Relaxed structures from a DFT study of Mo on Si's site in SiC (P63mc)

They can include metastable forms and reference structures, such as a clean host or a free molecule. Learned potentials proposed many of the starting structures, and made any amorphous part.

A periodic cell (C48MoSi47, charge +1, net moment 1 μB), relaxed in HSE06:
96
Lattice="0 0 10.0772 9.2335 5.3309 0 0 10.6619 0" pbc="T T T"
Si 1.555 2.709 0.011
Si 4.616 2.668 0.004
Si 0.003 5.335 0.005
Si 3.085 5.331 0.007
Si 6.119 5.327 0.011
Si 1.583 7.956 0.016
Si 4.622 8.001 0.004
Si 7.681 8.054 0.013
Si 3.112 10.658 0.01
Si 6.153 10.665 0.007
Si 7.662 13.291 0.015
C 1.54 2.666 1.892
C 4.617 2.665 1.89
C 0 5.332 1.891
C 3.078 5.33 1.892
C 6.149 5.332 1.892
C 1.545 7.991 1.897
C 4.617 7.996 1.89
C 7.694 8.001 1.894
C 3.079 10.663 1.891
C 6.154 10.661 1.892
C 7.689 13.32 1.896
C 9.221 15.97 1.942
Si -0.001 1.796 2.528
Si 3.08 1.778 2.523
Si 1.538 4.448 2.525
Si 4.608 4.439 2.525
Si 7.662 4.424 2.544
Si -0.001 7.104 2.526
Si 3.084 7.102 2.529
Si 6.152 7.11 2.524
Si 1.562 9.759 2.538
Si 4.621 9.77 2.524
Si 7.693 9.78 2.527
Si 6.147 12.432 2.528
C 3.078 1.776 4.413
C 1.538 4.445 4.414
C 4.613 4.441 4.415
C 7.686 4.437 4.431
C 3.08 7.106 4.419
C 6.155 7.107 4.415
C 9.232 7.106 4.42
C 1.541 9.77 4.427
C 4.619 9.771 4.414
C 7.694 9.777 4.417
C 6.152 12.437 4.418
C 9.232 12.439 4.418
Si 1.543 2.671 5.031
Si 4.616 2.666 5.039
Si 0.001 5.332 5.041
Si 3.078 5.331 5.039
Si 6.146 5.331 5.037
Si 1.541 7.99 5.039
Si 4.618 7.997 5.04
Si 7.691 8.002 5.033
Si 3.086 10.662 5.033
Si 6.156 10.662 5.039
Si 7.691 13.32 5.04
Si 9.231 15.989 5.04
C 1.542 2.677 6.917
C 4.618 2.667 6.928
C 0.001 5.332 6.93
C 3.079 5.333 6.926
C 6.146 5.329 6.923
C 1.544 7.993 6.929
C 4.617 7.998 6.929
C 7.693 8.007 6.921
C 3.089 10.66 6.918
C 6.156 10.664 6.926
C 7.69 13.322 6.93
C -0.001 0 6.957
Si 1.569 0.907 7.517
Si 7.668 6.237 7.521
Si 0.001 8.858 7.531
Si 0.003 3.558 7.555
Si 3.084 3.56 7.554
Si 6.155 3.555 7.556
Si 1.543 6.214 7.558
Si 4.612 6.223 7.556
Si 3.082 8.886 7.556
Si 6.153 8.893 7.556
Si 7.694 11.544 7.559
Si 4.623 11.554 7.554
C 1.619 0.951 9.404
C 7.61 6.3 9.419
C 0.013 8.763 9.443
C 0.005 3.562 9.453
C 3.092 3.565 9.451
C 6.161 3.559 9.454
C 1.552 6.203 9.454
C 4.607 6.228 9.453
C 3.084 8.889 9.453
C 6.146 8.906 9.451
C 7.691 11.534 9.454
C 4.625 11.56 9.451
Mo 9.223 15.982 10.013

A periodic cell (C48MoSi47, net moment 2 μB), relaxed in HSE06:
96
Lattice="0 0 10.0772 9.2335 5.3309 0 0 10.6619 0" pbc="T T T"
Si 1.562 2.697 0.005
Si 4.621 2.668 -0.001
Si 3.079 5.332 0.003
Si 6.116 5.336 0.004
Si 1.557 7.96 0.004
Si 7.672 8.031 0.004
Si 3.117 10.666 0.004
Si 6.157 10.663 0.003
Si 7.679 13.292 0.004
C 1.54 2.669 1.893
C 4.617 2.666 1.887
C 0 5.331 1.887
C 3.078 5.331 1.89
C 6.151 5.331 1.893
C 1.542 7.993 1.892
C 4.617 7.996 1.886
C 7.694 8.001 1.892
C 3.081 10.661 1.893
C 6.155 10.662 1.89
C 7.691 13.324 1.893
C 0 0 1.974
Si 3.078 1.777 2.519
Si 1.538 4.446 2.521
Si 4.612 4.441 2.521
Si 7.687 4.439 2.535
Si 3.08 7.105 2.521
Si 6.154 7.109 2.519
Si 9.232 7.114 2.535
Si 1.543 9.769 2.535
Si 4.619 9.771 2.521
Si 7.693 9.778 2.521
Si 6.151 12.437 2.521
Si 9.232 12.438 2.519
C 0 1.785 4.433
C 3.076 1.776 4.413
C 1.538 4.447 4.412
C 4.612 4.44 4.412
C 7.687 4.439 4.433
C -0.001 7.109 4.413
C 3.082 7.106 4.412
C 6.157 7.108 4.413
C 1.545 9.769 4.433
C 4.62 9.77 4.412
C 7.695 9.779 4.412
C 6.15 12.437 4.412
Si 1.541 2.673 5.036
Si 4.615 2.665 5.037
Si 0.001 5.334 5.038
Si 3.078 5.331 5.036
Si 6.148 5.33 5.036
Si 1.545 7.991 5.036
Si 4.619 7.995 5.037
Si 7.693 8.005 5.036
Si 3.085 10.659 5.036
Si 6.156 10.662 5.035
Si 7.689 13.322 5.036
Si 0 0 5.052
C 1.543 2.679 6.917
C 4.617 2.666 6.926
C 0 5.331 6.927
C 3.078 5.331 6.922
C 6.142 5.328 6.917
C 1.549 7.986 6.917
C 4.617 7.997 6.926
C 7.691 8.011 6.917
C 3.091 10.659 6.917
C 6.156 10.663 6.921
C 7.685 13.317 6.917
C -0.001 0 6.974
Si 1.575 0.909 7.539
Si 7.659 6.242 7.538
Si 0.001 8.843 7.538
Si 0.001 3.554 7.556
Si 3.083 3.56 7.557
Si 6.157 3.555 7.556
Si 1.543 6.213 7.557
Si 4.61 6.221 7.558
Si 3.079 8.885 7.556
Si 6.152 8.891 7.557
Si 7.693 11.544 7.558
Si 4.624 11.552 7.557
C 1.676 0.967 9.406
C 7.556 6.302 9.404
C 0.001 8.725 9.404
C 0.002 3.552 9.452
C 3.097 3.572 9.452
C 6.161 3.557 9.453
C 1.549 6.195 9.451
C 4.591 6.226 9.452
C 3.077 8.887 9.452
C 6.14 8.907 9.451
C 7.688 11.526 9.452
C 4.641 11.558 9.452
Mo 9.232 5.33 9.983
Si 0 5.328 10.075
Si 4.614 7.999 10.075

A periodic cell (C48MoSi47, charge -1, net moment 3 μB), relaxed in HSE06:
96
Lattice="0 0 10.0772 9.2335 5.3309 0 0 10.6619 0" pbc="T T T"
Si 1.558 2.686 0.002
Si 3.078 5.335 0.002
Si 6.146 5.327 -0.001
Si 3.107 10.67 0.001
Si 6.159 10.66 0.002
Si 7.686 13.322 0
C 1.546 2.675 1.895
C 4.618 2.666 1.885
C 0.002 5.335 1.888
C 3.078 5.333 1.892
C 6.151 5.332 1.891
C 1.543 7.998 1.889
C 4.621 7.997 1.888
C 7.697 7.999 1.889
C 3.089 10.663 1.894
C 6.158 10.661 1.892
C 7.693 13.323 1.892
C 0.018 10.671 1.996
Si 0.008 1.776 2.531
Si 3.078 1.777 2.519
Si 1.54 4.446 2.518
Si 4.615 4.444 2.516
Si 7.707 4.45 2.502
Si 3.081 7.108 2.516
Si 6.157 7.104 2.517
Si 1.543 9.78 2.534
Si 4.62 9.772 2.518
Si 7.696 9.777 2.517
Si 6.156 12.438 2.516
Si 9.23 12.443 2.517
C 3.072 1.774 4.415
C 1.537 4.449 4.412
C 4.608 4.436 4.409
C 7.682 4.436 4.424
C 3.084 7.104 4.41
C 6.157 7.106 4.414
C 9.231 7.123 4.433
C 1.55 9.764 4.434
C 4.621 9.769 4.412
C 7.695 9.781 4.41
C 6.146 12.435 4.409
C 9.232 12.442 4.414
Si 1.537 2.674 5.04
Si 4.612 2.662 5.039
Si 0 5.336 5.04
Si 3.078 5.33 5.038
Si 6.149 5.323 5.033
Si 9.231 5.33 5.042
Si 1.547 7.99 5.038
Si 4.621 7.994 5.04
Si 7.693 8.007 5.037
Si 3.085 10.656 5.04
Si 6.155 10.663 5.038
Si 7.684 13.326 5.033
C 1.54 2.678 6.918
C 4.612 2.663 6.927
C 3.078 5.33 6.924
C 6.14 5.326 6.912
C 1.548 7.985 6.916
C 4.619 7.994 6.929
C 7.689 8.01 6.915
C 3.09 10.657 6.919
C 6.155 10.663 6.924
C 9.232 10.665 6.928
C 7.682 13.317 6.912
C 0.001 0.001 6.966
Si 7.657 6.238 7.544
Si 9.231 14.174 7.545
Si 1.576 0.91 7.561
Si 3.078 3.558 7.567
Si 6.154 3.553 7.555
Si 1.543 6.215 7.563
Si 4.612 6.218 7.569
Si 3.078 8.883 7.559
Si 6.154 8.891 7.564
Si 9.232 8.886 7.558
Si 4.621 11.549 7.566
Si 7.691 11.548 7.569
C 1.708 0.987 9.405
C 6.147 3.549 9.445
C 7.529 6.307 9.389
C 9.226 14.028 9.39
C 0.001 3.558 9.453
C 3.09 3.581 9.458
C 1.548 6.196 9.455
C 4.59 6.221 9.461
C 3.081 8.884 9.453
C 6.141 8.905 9.456
C 4.646 11.549 9.457
C 7.681 11.527 9.46
Mo 9.217 5.321 9.993
Si 4.613 2.665 10.069
Si 1.549 7.968 10.072
Si 4.615 7.992 10.074
Si 7.677 8.018 10.072
Si 9.228 10.664 10.074

A periodic cell (C48MoSi47, charge -2), relaxed in HSE06:
96
Lattice="0 0 10.0772 9.2335 5.3309 0 0 10.6619 0" pbc="T T T"
Si 1.569 2.685 0.024
Si 4.622 2.669 0.005
Si -0.001 5.324 0.007
Si 3.078 5.333 0.015
Si 6.122 5.353 0.023
Si 1.538 7.959 0.024
Si 4.612 7.999 0.006
Si 7.66 8.015 0.024
Si 3.109 10.679 0.024
Si 6.158 10.663 0.014
Si 7.695 13.289 0.024
C 0.001 0.001 1.85
C 1.543 2.674 1.912
C 4.616 2.666 1.899
C 0.002 5.333 1.902
C 3.078 5.332 1.908
C 6.146 5.33 1.912
C 1.545 7.991 1.912
C 4.619 7.998 1.901
C 7.693 8.005 1.911
C 3.087 10.66 1.912
C 6.157 10.662 1.907
C 7.688 13.322 1.912
Si -0.001 1.735 2.495
Si 3.075 1.774 2.531
Si 1.538 4.443 2.537
Si 4.615 4.44 2.535
Si 7.73 4.465 2.496
Si 3.08 7.109 2.534
Si 6.159 7.106 2.529
Si 1.501 9.795 2.494
Si 4.618 9.773 2.537
Si 7.696 9.775 2.534
Si 6.152 12.44 2.535
Si 9.232 12.443 2.53
C 3.076 1.776 4.427
C 4.612 4.437 4.426
C 7.695 4.444 4.421
C 1.538 4.451 4.427
C 0 7.11 4.426
C 3.085 7.106 4.425
C 6.156 7.107 4.425
C 9.232 7.11 4.42
C 1.539 9.772 4.42
C 4.623 9.768 4.427
C 7.698 9.781 4.425
C 6.149 12.437 4.426
Si 1.53 2.668 5.044
Si 6.159 5.325 5.045
Si 1.545 8.002 5.046
Si 7.702 7.999 5.045
Si 3.075 10.652 5.044
Si 7.69 13.335 5.045
Si 0.002 0.002 5.082
Si 4.613 2.663 5.057
Si 0.001 5.338 5.06
Si 3.079 5.332 5.054
Si 4.622 7.993 5.059
Si 6.158 10.662 5.053
C 1.538 2.685 6.917
C 4.617 2.665 6.944
C 3.079 5.327 6.936
C 6.141 5.323 6.92
C 1.551 7.983 6.921
C 4.615 7.994 6.946
C 7.689 8.014 6.92
C 3.094 10.651 6.917
C 6.153 10.663 6.935
C 9.231 10.662 6.946
C 7.681 13.319 6.92
C 0.004 0.003 6.982
Si 1.579 0.912 7.586
Si 3.078 3.552 7.579
Si 6.169 3.561 7.577
Si 1.543 6.218 7.575
Si 4.617 6.215 7.575
Si 7.66 6.24 7.589
Si 0 8.846 7.589
Si 3.065 8.891 7.574
Si 6.155 8.888 7.575
Si 9.232 8.871 7.573
Si 4.616 11.549 7.579
Si 7.69 11.552 7.575
C 1.772 1.024 9.393
C 7.464 6.352 9.395
C 9.231 13.95 9.395
C 3.102 3.584 9.471
C 6.164 3.56 9.473
C 1.554 6.181 9.467
C 4.577 6.225 9.47
C 3.07 8.888 9.47
C 6.131 8.919 9.468
C 9.232 8.876 9.47
C 7.683 11.514 9.469
C 4.655 11.556 9.471
Mo 0.007 10.665 9.625

A periodic cell (C48MoSi47, charge -4), relaxed in HSE06:
96
Lattice="0 0 10.0772 9.2335 5.3309 0 0 10.6619 0" pbc="T T T"
Si 1.556 2.683 0.014
Si 3.068 5.337 0.002
Si 6.152 5.325 0.003
Si 1.53 7.963 0.004
Si 7.665 8.002 0.003
Si 3.107 10.67 0.014
Si 6.154 10.652 0.002
Si 7.687 13.329 0.003
C 0.025 10.673 1.849
C 1.547 2.683 1.903
C 4.615 2.664 1.883
C 0.003 5.336 1.889
C 3.081 5.335 1.898
C 6.148 5.328 1.893
C 1.547 7.992 1.895
C 4.624 7.996 1.891
C 7.696 8.004 1.895
C 3.098 10.659 1.902
C 6.161 10.663 1.898
C 7.689 13.322 1.894
Si 7.745 4.471 2.431
Si 0.011 1.732 2.472
Si 3.071 1.774 2.513
Si 1.539 4.446 2.515
Si 4.618 4.444 2.517
Si 3.084 7.109 2.517
Si 6.161 7.099 2.512
Si 1.506 9.803 2.477
Si 4.621 9.77 2.516
Si 7.698 9.776 2.518
Si 6.158 12.44 2.516
Si 9.228 12.448 2.511
C 3.075 1.775 4.413
C 4.609 4.436 4.412
C 7.694 4.442 4.391
C 1.536 4.454 4.412
C 3.087 7.106 4.413
C 6.16 7.104 4.411
C 9.232 7.111 4.405
C 1.543 9.769 4.406
C 4.625 9.764 4.413
C 7.697 9.782 4.413
C 6.146 12.435 4.411
C 9.232 12.444 4.411
Si 1.528 2.669 5.032
Si 4.611 2.662 5.048
Si 0 5.341 5.05
Si 3.08 5.332 5.043
Si 6.165 5.32 5.031
Si 1.544 8.004 5.035
Si 4.627 7.991 5.049
Si 7.704 7.996 5.035
Si 3.076 10.65 5.033
Si 6.159 10.663 5.044
Si 7.69 13.341 5.03
Si 0.002 10.662 5.066
C 1.535 2.688 6.903
C 4.616 2.665 6.934
C 3.076 5.33 6.924
C 6.14 5.323 6.906
C 1.55 7.986 6.91
C 4.618 7.994 6.933
C 7.691 8.009 6.91
C 3.096 10.646 6.904
C 6.155 10.66 6.924
C 9.232 10.663 6.934
C 7.679 13.317 6.905
C 0.011 10.665 6.957
Si 1.582 0.913 7.579
Si 3.072 3.554 7.567
Si 6.171 3.562 7.566
Si 1.542 6.221 7.566
Si 4.617 6.215 7.572
Si 7.668 6.226 7.583
Si 3.065 8.888 7.567
Si 6.16 8.885 7.567
Si 9.231 8.869 7.566
Si 4.615 11.545 7.567
Si 7.691 11.553 7.572
Si 9.226 14.185 7.583
C 7.446 6.346 9.378
C 1.81 11.705 9.38
C 9.219 13.938 9.381
C 6.13 3.541 9.452
C 3.083 3.592 9.457
C 1.543 6.184 9.456
C 4.573 6.216 9.464
C 3.072 8.877 9.458
C 6.128 8.908 9.458
C 9.223 8.885 9.458
C 4.654 11.54 9.456
C 7.668 11.517 9.464
Mo 0.039 0.023 9.592
Si 4.596 2.655 10.062
Si 4.607 7.988 10.071
Si 9.219 10.661 10.07

A periodic cell (C48MoSi47, charge -3, net moment 1 μB), relaxed in HSE06:
96
Lattice="0 0 10.0772 9.2335 5.3309 0 0 10.6619 0" pbc="T T T"
Si 1.562 2.687 0.021
Si 3.073 5.336 0.011
Si 6.136 5.339 0.011
Si 1.534 7.961 0.016
Si 4.608 7.993 0.004
Si 7.663 8.009 0.015
Si 3.11 10.673 0.021
Si 6.157 10.657 0.012
Si 9.225 10.659 0.003
Si 7.691 13.309 0.012
C 0.014 0.007 1.85
C 1.545 2.681 1.911
C 4.613 2.664 1.895
C 0.002 5.337 1.9
C 3.08 5.334 1.906
C 6.147 5.329 1.904
C 1.547 7.991 1.907
C 4.623 7.996 1.9
C 7.694 8.006 1.906
C 3.094 10.66 1.911
C 6.159 10.663 1.906
C 7.688 13.322 1.905
Si 0.004 1.735 2.485
Si 3.071 1.774 2.527
Si 1.538 4.447 2.53
Si 4.617 4.441 2.528
Si 7.737 4.468 2.467
Si 3.082 7.11 2.529
Si 6.162 7.102 2.525
Si 1.505 9.799 2.486
Si 4.62 9.771 2.53
Si 7.697 9.776 2.53
Si 6.154 12.442 2.528
Si 9.23 12.448 2.525
C 3.072 1.774 4.425
C 4.611 4.435 4.421
C 7.696 4.444 4.407
C 1.536 4.454 4.423
C 0 7.114 4.423
C 3.087 7.106 4.423
C 6.16 7.106 4.423
C 9.231 7.111 4.414
C 1.542 9.77 4.414
C 4.625 9.766 4.423
C 7.698 9.783 4.423
C 6.146 12.438 4.421
Si 1.526 2.67 5.043
Si 6.162 5.322 5.042
Si 1.546 8.003 5.046
Si 7.704 7.999 5.046
Si 3.076 10.649 5.043
Si 7.69 13.339 5.042
Si 0.004 0.002 5.078
Si 4.61 2.661 5.057
Si 0 5.341 5.06
Si 3.08 5.332 5.053
Si 4.625 7.992 5.059
Si 6.158 10.664 5.053
C 1.535 2.688 6.914
C 4.614 2.664 6.944
C 3.078 5.329 6.934
C 6.142 5.323 6.917
C 1.548 7.984 6.921
C 4.617 7.994 6.944
C 7.688 8.01 6.921
C 3.096 10.647 6.914
C 6.155 10.663 6.934
C 9.231 10.664 6.944
C 7.679 13.32 6.916
C 0.011 10.667 6.969
Si 1.582 0.913 7.585
Si 3.073 3.554 7.578
Si 6.169 3.562 7.575
Si 1.542 6.219 7.576
Si 4.617 6.214 7.578
Si 7.666 6.229 7.593
Si 3.065 8.889 7.573
Si 6.157 8.887 7.575
Si 9.231 8.87 7.573
Si 4.615 11.546 7.578
Si 7.691 11.554 7.578
Si 9.227 14.185 7.592
C 1.805 1.042 9.386
C 7.45 6.35 9.392
C 9.224 13.94 9.392
C 6.145 3.549 9.465
C 3.093 3.59 9.469
C 1.548 6.181 9.467
C 4.574 6.222 9.471
C 3.071 8.882 9.466
C 6.128 8.914 9.467
C 9.227 8.883 9.467
C 4.656 11.547 9.469
C 7.674 11.515 9.471
Mo 0.034 0.02 9.604
Si 4.609 2.662 10.075

A periodic cell (C48MoSi47, charge -1, net moment 1 μB), relaxed in HSE06:
96
Lattice="0 0 10.0772 9.2335 5.3309 0 0 10.6619 0" pbc="T T T"
Si 1.566 2.675 0.01
Si 3.081 5.327 0.005
Si 6.128 5.347 0.013
Si 1.56 7.952 0.013
Si 7.667 8.037 0.013
Si 3.098 10.681 0.009
Si 6.153 10.667 0.005
Si 7.691 13.295 0.014
C 1.542 2.67 1.898
C 4.617 2.667 1.89
C 0.001 5.335 1.89
C 3.078 5.331 1.895
C 6.149 5.332 1.9
C 9.228 5.327 1.9
C 1.546 7.994 1.901
C 4.62 7.995 1.89
C 7.697 8.004 1.901
C 3.083 10.663 1.898
C 6.155 10.663 1.895
C 7.691 13.323 1.901
Si 0.004 1.746 2.507
Si 3.076 1.776 2.521
Si 1.536 4.444 2.522
Si 4.615 4.442 2.524
Si 7.716 4.457 2.508
Si 0 7.112 2.522
Si 3.081 7.107 2.524
Si 6.159 7.108 2.522
Si 1.514 9.792 2.507
Si 4.616 9.771 2.521
Si 7.695 9.777 2.523
Si 6.152 12.438 2.524
C -0.001 1.781 4.424
C 3.076 1.776 4.418
C 1.536 4.45 4.413
C 4.61 4.438 4.415
C 7.684 4.437 4.427
C 3.086 7.105 4.414
C 6.158 7.107 4.418
C 1.542 9.77 4.425
C 4.622 9.768 4.413
C 7.696 9.782 4.414
C 6.147 12.437 4.415
C 9.232 12.442 4.418
Si 1.536 2.673 5.036
Si 4.614 2.665 5.045
Si 0 5.337 5.044
Si 3.078 5.331 5.041
Si 6.151 5.324 5.037
Si 1.547 7.995 5.034
Si 4.622 7.993 5.044
Si 7.699 8.005 5.034
Si 3.082 10.655 5.036
Si 6.156 10.662 5.04
Si 7.686 13.328 5.037
Si 9.23 5.329 5.057
C 1.544 2.683 6.913
C 4.619 2.667 6.933
C 0 5.333 6.933
C 3.08 5.331 6.926
C 6.142 5.33 6.917
C 1.554 7.983 6.911
C 4.618 7.996 6.932
C 7.69 8.017 6.91
C 3.096 10.657 6.913
C 6.157 10.664 6.925
C 7.685 13.317 6.917
C 0.007 0.005 6.995
Si 1.589 0.917 7.565
Si 0.002 3.551 7.56
Si 3.083 3.559 7.565
Si 6.166 3.561 7.563
Si 1.545 6.215 7.564
Si 4.613 6.219 7.567
Si 7.652 6.249 7.556
Si 0.003 8.834 7.555
Si 3.076 8.888 7.56
Si 6.155 8.893 7.563
Si 7.692 11.547 7.566
Si 4.624 11.552 7.565
C 1.698 0.981 9.402
C 7.504 6.348 9.39
C 0.014 8.653 9.39
C 0.004 3.551 9.457
C 3.099 3.574 9.457
C 6.168 3.562 9.459
C 1.557 6.184 9.457
C 4.587 6.224 9.461
C 3.077 8.889 9.457
C 6.134 8.919 9.456
C 7.684 11.522 9.46
C 4.644 11.559 9.457
Mo 9.172 15.951 9.793
Si 4.622 2.669 10.076
Si 0.001 5.327 10.076
Si 4.615 8 10.075

A periodic cell (C48MoSi47, charge +2), relaxed in DD-RSH-CAM:
96
Lattice="0 0 10.0772 9.2335 5.3309 0 0 10.6619 0" pbc="T T T"
Si 1.547 2.724 0.017
Si 4.61 2.662 0.005
Si 0.002 5.339 0.005
Si 3.08 5.333 0.005
Si 6.101 5.309 0.016
Si 1.588 7.961 0.016
Si 4.624 7.993 0.005
Si 7.688 8.057 0.017
Si 3.131 10.64 0.017
Si 6.159 10.662 0.005
Si 7.649 13.291 0.016
C 1.541 2.671 1.891
C 4.616 2.664 1.888
C 0 5.334 1.888
C 3.078 5.332 1.888
C 6.149 5.33 1.891
C 9.232 5.332 1.899
C 1.542 7.993 1.891
C 4.619 7.995 1.888
C 7.691 8.002 1.891
C 3.084 10.662 1.891
C 6.156 10.661 1.887
C 7.692 13.321 1.891
Si 3.081 1.78 2.526
Si 4.604 4.436 2.527
Si 7.649 4.416 2.535
Si 1.539 4.455 2.527
Si 0 7.102 2.527
Si 3.086 7.1 2.528
Si 6.149 7.11 2.526
Si 9.232 7.159 2.535
Si 1.582 9.749 2.535
Si 4.627 9.768 2.527
Si 7.693 9.786 2.528
Si 6.145 12.431 2.527
C 3.076 1.777 4.414
C 1.537 4.446 4.416
C 4.613 4.439 4.415
C 7.693 4.442 4.417
C 0 7.11 4.415
C 3.08 7.107 4.416
C 6.156 7.106 4.415
C 9.232 7.11 4.417
C 1.54 9.774 4.417
C 4.619 9.771 4.415
C 7.694 9.777 4.416
C 6.152 12.437 4.415
Si 0 0.001 5.025
Si 1.545 2.673 5.03
Si -0.001 5.333 5.038
Si 3.078 5.331 5.038
Si 6.145 5.332 5.032
Si 1.543 7.988 5.031
Si 4.617 7.996 5.039
Si 7.687 8.005 5.032
Si 3.088 10.664 5.031
Si 6.156 10.662 5.039
Si 4.617 13.326 5.038
Si 7.691 13.318 5.032
C -0.001 0 6.94
C 1.538 2.672 6.924
C 4.616 2.665 6.926
C 0 5.333 6.926
C 3.078 5.331 6.925
C 6.151 5.327 6.925
C 1.545 7.995 6.925
C 4.619 7.995 6.927
C 7.695 8.002 6.925
C 3.082 10.659 6.925
C 6.156 10.662 6.926
C 7.69 13.325 6.925
Si 1.56 0.901 7.503
Si 7.674 6.232 7.504
Si 0.002 8.861 7.504
Si 0 3.561 7.551
Si 3.083 3.558 7.551
Si 6.151 3.55 7.551
Si 1.542 6.215 7.551
Si 4.611 6.221 7.552
Si 3.086 8.883 7.551
Si 6.152 8.89 7.552
Si 7.694 11.544 7.552
Si 4.624 11.553 7.551
C 1.593 0.92 9.437
C 0.002 3.56 9.45
C 3.085 3.558 9.449
C 1.543 6.215 9.448
C 4.608 6.223 9.449
C 7.636 6.256 9.437
C 0.004 8.818 9.437
C 3.085 8.884 9.449
C 6.153 8.892 9.449
C 7.695 11.541 9.449
C 4.623 11.553 9.449
C 6.154 3.552 9.45
Mo 9.232 5.33 10.032

A periodic cell (C48MoSi47, charge +1, net moment 1 μB), relaxed in DD-RSH-CAM:
96
Lattice="0 0 10.0772 9.2335 5.3309 0 0 10.6619 0" pbc="T T T"
Si 1.555 2.707 0.011
Si 4.616 2.668 0.004
Si 0.004 5.335 0.005
Si 3.084 5.331 0.006
Si 6.118 5.326 0.011
Si 1.584 7.956 0.016
Si 4.622 8.001 0.004
Si 7.681 8.055 0.013
Si 3.112 10.658 0.01
Si 6.154 10.666 0.006
Si 7.664 13.292 0.014
C 1.54 2.666 1.891
C 4.617 2.666 1.89
C 0 5.332 1.891
C 3.078 5.33 1.891
C 6.149 5.332 1.893
C 1.545 7.991 1.897
C 4.618 7.996 1.89
C 7.694 8.002 1.895
C 3.078 10.663 1.891
C 6.154 10.661 1.891
C 7.689 13.319 1.896
C 9.219 15.971 1.943
Si -0.001 1.797 2.529
Si 3.08 1.778 2.522
Si 1.538 4.448 2.525
Si 4.608 4.439 2.525
Si 7.661 4.423 2.544
Si 3.084 7.102 2.529
Si 6.152 7.11 2.524
Si 1.561 9.759 2.537
Si 4.621 9.77 2.524
Si 7.693 9.781 2.528
Si 6.147 12.432 2.527
Si 9.232 12.435 2.526
C 3.078 1.777 4.413
C 1.538 4.445 4.414
C 4.613 4.441 4.416
C 7.685 4.437 4.431
C 3.08 7.106 4.419
C 6.155 7.107 4.415
C 9.232 7.107 4.421
C 1.54 9.77 4.426
C 4.619 9.771 4.414
C 7.694 9.777 4.417
C 6.152 12.437 4.418
C 9.232 12.439 4.418
Si 1.543 2.671 5.031
Si 4.616 2.666 5.039
Si 0.001 5.332 5.04
Si 3.078 5.331 5.039
Si 6.146 5.331 5.037
Si 1.541 7.99 5.038
Si 4.618 7.997 5.04
Si 7.691 8.002 5.034
Si 3.086 10.662 5.033
Si 6.155 10.662 5.039
Si 7.691 13.32 5.04
Si 9.231 15.989 5.039
C 1.542 2.677 6.916
C 4.618 2.667 6.927
C 0.001 5.331 6.929
C 3.079 5.332 6.926
C 6.146 5.329 6.924
C 1.544 7.992 6.929
C 4.617 7.998 6.929
C 7.693 8.006 6.922
C 3.089 10.66 6.917
C 6.156 10.664 6.926
C 7.69 13.322 6.929
C -0.001 0 6.956
Si 1.569 0.906 7.516
Si 7.669 6.236 7.522
Si 0.001 8.859 7.53
Si 0.003 3.558 7.555
Si 3.084 3.56 7.554
Si 6.155 3.555 7.556
Si 1.543 6.214 7.558
Si 4.612 6.223 7.557
Si 3.082 8.886 7.556
Si 6.153 8.892 7.556
Si 7.695 11.544 7.558
Si 4.623 11.554 7.554
C 1.618 0.947 9.403
C 7.611 6.3 9.422
C 0.016 8.766 9.442
C 0.006 3.562 9.453
C 3.092 3.564 9.451
C 6.161 3.559 9.453
C 1.552 6.203 9.454
C 4.607 6.228 9.453
C 3.084 8.889 9.453
C 6.146 8.906 9.451
C 7.692 11.534 9.454
C 4.626 11.56 9.451
Mo 9.222 15.983 10.017

A periodic cell (C48MoSi47, net moment 2 μB), relaxed in DD-RSH-CAM:
96
Lattice="0 0 10.0772 9.2335 5.3309 0 0 10.6619 0" pbc="T T T"
Si 1.562 2.696 0.004
Si 3.079 5.332 0.002
Si 6.117 5.336 0.003
Si 1.557 7.961 0.003
Si 7.672 8.03 0.003
Si 3.116 10.666 0.004
Si 6.157 10.663 0.002
Si 7.68 13.292 0.003
C 1.54 2.669 1.893
C 4.617 2.666 1.887
C 0 5.331 1.886
C 3.078 5.331 1.889
C 6.151 5.331 1.892
C 1.542 7.993 1.892
C 4.617 7.997 1.886
C 7.694 8.001 1.892
C 3.081 10.661 1.892
C 6.155 10.662 1.889
C 7.692 13.325 1.893
C 0 0 1.979
Si 3.078 1.777 2.519
Si 1.538 4.446 2.52
Si 4.612 4.441 2.52
Si 7.686 4.438 2.537
Si 3.08 7.105 2.52
Si 6.154 7.109 2.519
Si 9.232 7.115 2.537
Si 1.544 9.769 2.536
Si 4.619 9.771 2.52
Si 7.693 9.778 2.52
Si 6.151 12.436 2.52
Si 9.232 12.437 2.519
C 0 1.785 4.433
C 3.076 1.776 4.413
C 1.538 4.447 4.412
C 4.612 4.44 4.412
C 7.687 4.439 4.433
C -0.001 7.109 4.413
C 3.082 7.106 4.412
C 6.157 7.108 4.413
C 1.545 9.769 4.433
C 4.62 9.771 4.412
C 7.695 9.779 4.412
C 6.15 12.437 4.412
Si 1.541 2.674 5.036
Si 4.615 2.665 5.037
Si 0.001 5.334 5.037
Si 3.078 5.331 5.035
Si 6.148 5.33 5.036
Si 1.545 7.99 5.036
Si 4.619 7.995 5.037
Si 7.693 8.005 5.036
Si 3.086 10.66 5.036
Si 6.156 10.662 5.035
Si 7.689 13.322 5.036
Si 0 0 5.051
C 1.544 2.678 6.917
C 4.617 2.666 6.926
C 0 5.331 6.926
C 3.078 5.331 6.922
C 6.142 5.329 6.917
C 1.548 7.986 6.917
C 4.617 7.997 6.926
C 7.691 8.01 6.917
C 3.091 10.659 6.917
C 6.156 10.663 6.921
C 7.685 13.317 6.917
C -0.001 0 6.973
Si 1.575 0.909 7.539
Si 7.659 6.241 7.538
Si 0.001 8.844 7.538
Si 0.001 3.554 7.555
Si 3.083 3.559 7.557
Si 6.157 3.555 7.555
Si 1.543 6.213 7.557
Si 4.611 6.221 7.558
Si 3.079 8.885 7.555
Si 6.152 8.891 7.557
Si 7.693 11.544 7.558
Si 4.624 11.552 7.557
C 1.673 0.966 9.406
C 7.558 6.3 9.404
C 0.001 8.728 9.405
C 0.002 3.552 9.452
C 3.097 3.571 9.452
C 6.162 3.558 9.452
C 1.549 6.195 9.451
C 4.592 6.226 9.452
C 3.077 8.887 9.452
C 6.14 8.907 9.451
C 7.688 11.526 9.452
C 4.641 11.558 9.452
Mo 9.231 5.33 9.994
Si 4.621 2.668 10.076
Si 0 5.328 10.075
Si 4.614 7.999 10.075
